Relaxed crystal structures

V2Mo2O11 (C2/m), relaxed in r2SCAN+U:
{"group": "C2/m", "cell": {"a": 26.31, "b": 3.674, "c": 4.183, "beta": 89.98}, "sites": [["Mo", "4i", 0.0706, 0, 0.0891], ["V", "4i", 0.2069, 0, 0.1067], ["O", "2a", 0, 0, 0], ["O", "4i", 0.07, 0, 0.4936], ["O", "4i", 0.206, 0, 0.4836], ["O", "4i", 0.1415, 0, 0.0061], ["O", "4i", 0.5711, 0, 0.9968], ["O", "4i", 0.7204, 0, 0.0103]]}
